Relaxed crystal structures

Cd2ZnBeSe4 (I-4), relaxed in r2SCAN:
{"group": "I-4", "cell": {"a": 5.819, "c": 11.265}, "sites": [["Be", "2a", 0, 0, 0], ["Zn", "2c", 0, 0.5, 0.25], ["Cd", "2b", 0, 0, 0.5], ["Cd", "2d", 0, 0.5, 0.75], ["Se", "8g", 0.2932, 0.2653, 0.6183]]}

Cd2ZnBeSe4 (Pmn21), relaxed in r2SCAN:
{"group": "Pmn2_1", "cell": {"a": 8.043, "b": 7.117, "c": 6.694}, "sites": [["Cd", "4b", 0.2484, 0.3271, 0], ["Be", "2a", 0, 0.8356, -0.0056], ["Zn", "2a", 0, 0.1538, 0.4945], ["Se", "2a", 0, 0.847, 0.3302], ["Se", "2a", 0, 0.124, 0.8612], ["Se", "4b", 0.2636, 0.3139, 0.3948]]}

MgZnHf2N4 (R3m), relaxed in r2SCAN:
{"group": "R3m", "cell": {"a": 3.217, "c": 31.316}, "sites": [["Mg", "3a", 0, 0, 0.2923], ["Zn", "3a", 0, 0, 0.4652], ["Hf", "3a", 0, 0, 0.7055], ["Hf", "3a", 0, 0, 0.8751], ["N", "3a", 0, 0, -0.0032], ["N", "3a", 0, 0, 0.4051], ["N", "3a", 0, 0, 0.1675], ["N", "3a", 0, 0, 0.5769]]}

MgHfN2 (R-3m), relaxed in r2SCAN:
{"group": "R-3m", "cell": {"a": 3.182, "c": 15.35}, "sites": [["Mg", "3a", 0, 0, 0], ["Hf", "3b", 0, 0, 0.5], ["N", "6c", 0, 0, 0.2456]]}

Hg2ZnBeS4 (I-4), relaxed in r2SCAN:
{"group": "I-4", "cell": {"a": 5.574, "c": 10.716}, "sites": [["Be", "2a", 0, 0, 0], ["Zn", "2c", 0, 0.5, 0.25], ["Hg", "2b", 0, 0, 0.5], ["Hg", "2d", 0, 0.5, 0.75], ["S", "8g", 0.3012, 0.2666, 0.6177]]}

CdZnBe2Te4 (I-4), relaxed in r2SCAN:
{"group": "I-4", "cell": {"a": 6.03, "c": 11.788}, "sites": [["Cd", "2a", 0, 0, 0], ["Zn", "2c", 0, 0.5, 0.25], ["Be", "2b", 0, 0, 0.5], ["Be", "2d", 0, 0.5, 0.75], ["Te", "8g", 0.2119, 0.2388, 0.6297]]}
